Relaxed structures: Cmmm Ta5B6(111) on I4/mmm ZrH2(101)

2 cells of Ta5B6(111) on 10 of ZrH2(101), with [10-1] along [3-1-3]; the film is strained by +0.9% and −4.6% in the plane and +0.6% along its normal. The learned potential PET-MAD placed the film on the substrate, for up to three pairs of terminations. DFT then relaxed up to 6 Å on each side of the interface, with the rest of the substrate held and the rest of the film rigid, and the same atoms of each slab alone.

The interface (72 B, 80 H, 60 Ta and 40 Zr atoms), relaxed in r2SCAN+rVV10:
252
Lattice="-6.2946 5.9639 0 -10.3555 -5.9639 0 0 0 38.4" pbc="T T F"
H -9.425 -4.475 7.134
H -14.238 -1.493 7.134
H -10.908 -1.493 7.134
H -7.578 -1.493 7.134
H -4.248 -1.493 7.134
H -12.39 1.489 7.134
H -9.06 1.489 7.134
H -5.73 1.489 7.134
H -2.4 1.489 7.134
H -7.212 4.471 7.134
Zr -11.059 -3.468 7.999
Zr -7.729 -3.468 7.999
Zr -15.871 -0.486 7.999
Zr -12.541 -0.486 7.999
Zr -9.211 -0.486 7.999
Zr -5.881 -0.486 7.999
Zr -2.551 -0.486 7.999
Zr -10.693 2.496 7.999
Zr -7.363 2.496 7.999
Zr -4.033 2.496 7.999
H -12.739 -2.429 8.659
H -9.409 -2.429 8.659
H -6.079 -2.429 8.659
H -14.221 0.552 8.659
H -10.891 0.552 8.659
H -7.561 0.552 8.659
H -4.231 0.552 8.659
H -0.901 0.552 8.659
H -9.043 3.534 8.659
H -5.713 3.534 8.659
H -11.285 -3.33 10.027
H -7.955 -3.33 10.027
H -16.097 -0.348 10.027
H -12.767 -0.348 10.027
H -9.437 -0.348 10.027
H -6.107 -0.348 10.027
H -2.777 -0.348 10.027
H -10.92 2.634 10.027
H -7.59 2.634 10.027
H -4.259 2.634 10.027
Zr -12.958 -2.292 10.785
Zr -9.628 -2.292 10.785
Zr -6.298 -2.292 10.785
Zr -14.44 0.69 10.785
Zr -11.11 0.69 10.785
Zr -7.78 0.69 10.785
Zr -4.45 0.69 10.785
Zr -1.12 0.69 10.785
Zr -9.262 3.672 10.785
Zr -5.932 3.672 10.785
H -9.809 -4.243 11.467
H -14.621 -1.261 11.467
H -11.291 -1.261 11.467
H -7.961 -1.261 11.467
H -4.631 -1.261 11.467
H -12.774 1.721 11.467
H -9.444 1.721 11.467
H -6.114 1.721 11.467
H -2.784 1.721 11.467
H -7.596 4.703 11.467
H -6.455 -2.253 12.849
H -7.888 0.734 12.832
H -4.524 0.753 12.82
H -9.341 3.697 12.817
H -6.003 3.77 12.849
H -9.821 -2.204 12.892
H -13.095 -2.134 12.889
H -11.283 0.736 12.881
H -14.621 0.8 12.892
H -1.247 0.816 12.86
Zr -4.724 -1.255 13.445
Zr -8.146 -1.215 13.537
Zr -9.57 1.703 13.525
Zr -6.169 1.788 13.475
Zr -2.909 1.891 13.538
Zr -7.662 4.805 13.504
Zr -9.986 -4.131 13.644
Zr -12.952 1.757 13.611
Zr -11.461 -1.151 13.715
Zr -14.761 -1.099 13.664
H -6.37 -0.203 14.021
H -3.039 -0.143 14.029
H -7.838 2.797 14.015
H -11.204 2.738 14.181
H -8.279 -3.16 14.349
H -13.099 -0.139 14.342
H -4.554 2.875 14.25
H -11.611 -3.111 14.426
H -9.741 -0.22 14.376
H -16.411 -0.109 14.356
H -4.614 -1.333 15.425
H -6.216 1.763 15.489
H -7.66 4.708 15.499
H -8.111 -1.217 15.624
H -9.652 1.606 15.584
H -2.98 1.972 15.61
H -9.998 -4.099 15.777
H -13.032 1.589 15.809
H -14.896 -0.965 15.933
H -11.528 -1.031 15.932
Zr -7.982 2.695 16.036
Zr -6.214 -0.354 16.066
Zr -2.898 -0.131 16.057
Zr -11.306 2.677 16.248
H -1.363 1.042 16.385
Zr -4.691 2.957 16.395
Zr -8.311 -3.192 16.502
H -6.589 -2.225 16.535
H -9.58 3.86 16.527
Zr -11.742 -2.991 16.649
Zr -9.617 -0.227 16.717
H -7.748 0.758 16.691
H -4.568 0.862 16.672
H -6.454 3.92 16.803
H -9.939 -2.174 17.046
Zr -16.493 0.028 16.959
H -13.396 -2.057 17.157
H -11.355 0.867 17.294
Zr -13.305 0.013 17.362
H -8.72 -4.828 17.642
B -8.979 1.967 18.267
Ta -3.68 -1.945 18.384
B -5.743 -0.968 18.37
Ta -6.894 0.998 18.43
B -1.971 -0.178 18.524
Ta -4.072 0.811 18.539
Ta -7.191 3.741 18.564
B -5.139 2.739 18.721
B -6.988 -3.785 18.879
B -5.762 -2.539 19.134
B -10.157 -0.844 19.086
Ta -7.938 -1.625 19.213
B -8.964 0.431 19.161
Ta -11.097 1.314 19.221
B -0.486 -0.164 19.546
B -3.673 2.759 19.737
Ta -9.093 -4.349 19.794
Ta -11.941 -4.154 19.813
Ta -15.087 -1.173 19.757
B -10.142 -2.339 19.942
B -13.3 0.641 19.868
Ta -12.236 -1.395 19.958
B -7.578 0.344 20.532
B -10.744 3.31 20.5
Ta -5.476 -0.61 20.61
Ta -8.639 2.364 20.58
Ta -2.632 -0.804 20.722
B -3.683 1.243 20.836
Ta -5.806 2.164 20.8
B -6.838 4.218 20.805
B -8.816 -2.463 21.265
B -11.976 0.531 21.263
Ta -6.62 -3.307 21.367
Ta -9.751 -0.308 21.405
B -7.568 -1.158 21.5
B -10.722 1.835 21.508
B -2.302 1.176 22.008
B -5.448 4.168 21.989
Ta -10.566 -5.739 22.056
Ta -13.722 -2.759 22.096
Ta -10.876 -2.961 22.236
Ta -14.03 0.025 22.225
B -8.799 -3.926 22.277
B -11.947 -0.937 22.302
B -6.234 -1.276 22.746
B -9.375 1.717 22.742
Ta -4.122 -2.213 22.814
Ta -7.275 0.765 22.827
Ta -4.435 0.574 23.004
Ta -7.586 3.565 22.992
B -2.329 -0.355 23.061
B -5.479 2.627 23.082
B -7.457 -4.035 23.558
B -10.604 -1.052 23.565
Ta -8.408 -1.899 23.667
Ta -11.558 1.086 23.663
B -6.204 -2.734 23.757
B -9.351 0.248 23.757
B -0.958 -0.424 24.289
B -4.105 2.557 24.289
Ta -2.007 1.608 24.363
Ta -5.154 4.59 24.363
Ta -9.521 -4.561 24.54
Ta -12.668 -1.579 24.54
B -10.582 -2.538 24.615
B -13.729 0.443 24.615
B -8.015 0.145 24.989
B -11.162 3.127 24.989
Ta -5.928 -0.816 25.066
Ta -9.075 2.166 25.066
Ta -3.087 -1.02 25.243
Ta -6.235 1.962 25.243
B -4.136 1.012 25.316
B -7.283 3.994 25.316
B -9.244 -2.643 25.848
B -12.392 0.339 25.848
Ta -7.052 -3.483 25.938
Ta -10.199 -0.501 25.938
B -8.006 -1.341 26.026
B -11.153 1.641 26.026
B -2.754 0.95 26.542
B -5.901 3.932 26.542
Ta -0.657 0.006 26.613
Ta -3.804 2.988 26.613
Ta -11.319 -3.165 26.789
Ta -14.467 -0.183 26.789
B -9.231 -4.122 26.869
B -12.378 -1.14 26.869
Ta -4.564 -2.417 27.347
B -6.658 -1.457 27.269
Ta -7.711 0.565 27.347
B -9.805 1.525 27.269
Ta -4.872 0.367 27.519
Ta -8.02 3.349 27.519
B -2.778 -0.581 27.595
B -5.926 2.401 27.595
B -7.883 -4.231 28.106
B -11.03 -1.249 28.106
Ta -8.845 -2.098 28.178
Ta -11.992 0.884 28.178
B -6.626 -2.94 28.283
B -9.773 0.042 28.283
B -1.381 -0.649 28.812
B -4.529 2.333 28.812
Ta -2.423 1.403 28.853
Ta -5.571 4.385 28.853
Ta -9.966 -4.775 29.027
Ta -13.113 -1.793 29.027
B -11.012 -2.757 29.12
B -14.16 0.225 29.12
Ta -6.357 -1.027 29.569
Ta -9.504 1.955 29.569
B -5.279 -3.021 29.718
B -8.427 -0.039 29.718
Ta -3.495 -1.212 29.756
Ta -6.642 1.77 29.756
B -4.591 0.773 30.003
B -7.738 3.755 30.003
Ta -7.508 -3.711 30.341
Ta -10.655 -0.729 30.341
B -8.415 -1.591 30.477
B -11.563 1.391 30.477
B -9.643 -2.799 30.605
B -12.79 0.183 30.605
B -3.097 0.789 31.009
B -6.244 3.771 31.009
Ta -1.051 -0.191 31.09
Ta -4.199 2.791 31.09
B -9.676 -4.384 31.335
Ta -11.751 -3.39 31.254
B -12.823 -1.402 31.335
Ta -14.898 -0.408 31.254

The strained slab of Cmmm Ta5B6(111) alone (72 B and 60 Ta atoms), relaxed in r2SCAN+rVV10:
132
Lattice="-6.2946 5.9639 0 -10.3555 -5.9639 0 0 0 26.88" pbc="T T F"
B -5.765 -1.023 6.855
B -8.912 1.959 6.855
Ta -3.684 -2.015 6.99
Ta -6.831 0.967 6.99
Ta -4.009 0.736 7.128
Ta -7.156 3.718 7.128
B -1.963 -0.2 7.203
B -5.11 2.782 7.203
B -5.821 -2.63 7.475
B -8.969 0.352 7.474
B -7.028 -3.824 7.723
B -10.175 -0.842 7.723
Ta -7.939 -1.682 7.87
Ta -11.086 1.299 7.87
B -0.469 -0.206 8.187
B -3.616 2.776 8.187
B -10.179 -2.42 8.379
B -13.327 0.561 8.377
Ta -11.937 -4.196 8.467
Ta -15.084 -1.214 8.467
Ta -9.064 -4.372 8.66
Ta -12.212 -1.39 8.66
B -7.55 0.321 9.114
B -10.697 3.303 9.114
Ta -5.453 -0.642 9.184
Ta -8.601 2.34 9.184
Ta -2.638 -0.854 9.371
B -3.689 1.188 9.413
Ta -5.785 2.128 9.371
B -6.836 4.17 9.413
B -8.801 -2.472 9.936
B -11.948 0.51 9.936
Ta -6.582 -3.322 10.062
B -7.54 -1.179 10.108
Ta -9.729 -0.34 10.062
B -10.687 1.803 10.108
B -2.296 1.13 10.633
B -5.444 4.112 10.633
Ta -0.195 0.176 10.706
Ta -3.343 3.158 10.706
Ta -10.858 -2.992 10.893
Ta -14.006 -0.01 10.893
B -8.77 -3.943 10.961
B -11.917 -0.962 10.961
Ta -4.098 -2.246 11.443
B -6.197 -1.293 11.367
Ta -7.245 0.736 11.443
B -9.344 1.689 11.367
Ta -4.417 0.541 11.613
Ta -7.565 3.523 11.613
B -2.317 -0.397 11.692
B -5.464 2.585 11.692
B -7.429 -4.062 12.211
B -10.576 -1.08 12.211
Ta -8.377 -1.924 12.306
Ta -11.524 1.058 12.306
B -6.179 -2.765 12.392
B -9.327 0.217 12.392
B -0.933 -0.456 12.924
B -4.08 2.526 12.924
Ta -1.982 1.577 12.998
Ta -5.129 4.559 12.998
Ta -9.496 -4.592 13.176
Ta -12.643 -1.61 13.176
B -10.557 -2.57 13.25
B -13.704 0.412 13.25
B -7.99 0.113 13.625
B -11.137 3.095 13.625
Ta -5.903 -0.847 13.701
Ta -9.05 2.135 13.701
Ta -3.062 -1.052 13.878
Ta -6.21 1.93 13.878
B -4.111 0.981 13.951
B -7.258 3.963 13.951
B -9.219 -2.674 14.483
B -12.367 0.308 14.483
Ta -7.027 -3.514 14.574
Ta -10.174 -0.532 14.574
B -7.981 -1.373 14.662
B -11.128 1.609 14.662
Ta -0.632 -0.025 15.249
B -2.729 0.919 15.178
Ta -3.779 2.957 15.249
B -5.876 3.901 15.178
Ta -11.294 -3.196 15.425
Ta -14.442 -0.214 15.425
B -9.206 -4.153 15.504
B -12.353 -1.171 15.504
B -6.633 -1.488 15.905
B -9.78 1.494 15.905
Ta -4.539 -2.448 15.983
Ta -7.686 0.534 15.983
B -2.753 -0.612 16.231
Ta -4.847 0.336 16.155
B -5.901 2.37 16.231
Ta -7.995 3.318 16.155
B -7.858 -4.262 16.741
B -11.005 -1.28 16.741
Ta -8.82 -2.129 16.814
Ta -11.967 0.853 16.814
B -6.601 -2.971 16.919
B -9.748 0.011 16.919
B -1.356 -0.68 17.447
B -4.504 2.302 17.447
Ta -2.398 1.372 17.488
Ta -5.546 4.353 17.488
Ta -9.941 -4.806 17.663
Ta -13.088 -1.824 17.663
B -10.987 -2.789 17.755
B -14.135 0.193 17.755
Ta -6.332 -1.058 18.204
Ta -9.479 1.924 18.204
Ta -3.47 -1.243 18.392
B -8.402 -0.07 18.353
Ta -6.617 1.739 18.392
B -11.549 2.912 18.353
B -4.566 0.741 18.638
B -7.713 3.724 18.638
Ta -7.483 -3.742 18.977
Ta -10.63 -0.76 18.977
B -8.391 -1.622 19.112
B -11.538 1.36 19.112
B -9.618 -2.831 19.241
B -12.765 0.151 19.241
B -3.072 0.758 19.645
B -6.219 3.74 19.645
Ta -1.026 -0.222 19.725
Ta -4.174 2.76 19.725
Ta -11.726 -3.421 19.89
Ta -14.873 -0.439 19.89
B -9.651 -4.415 19.97
B -12.798 -1.433 19.97
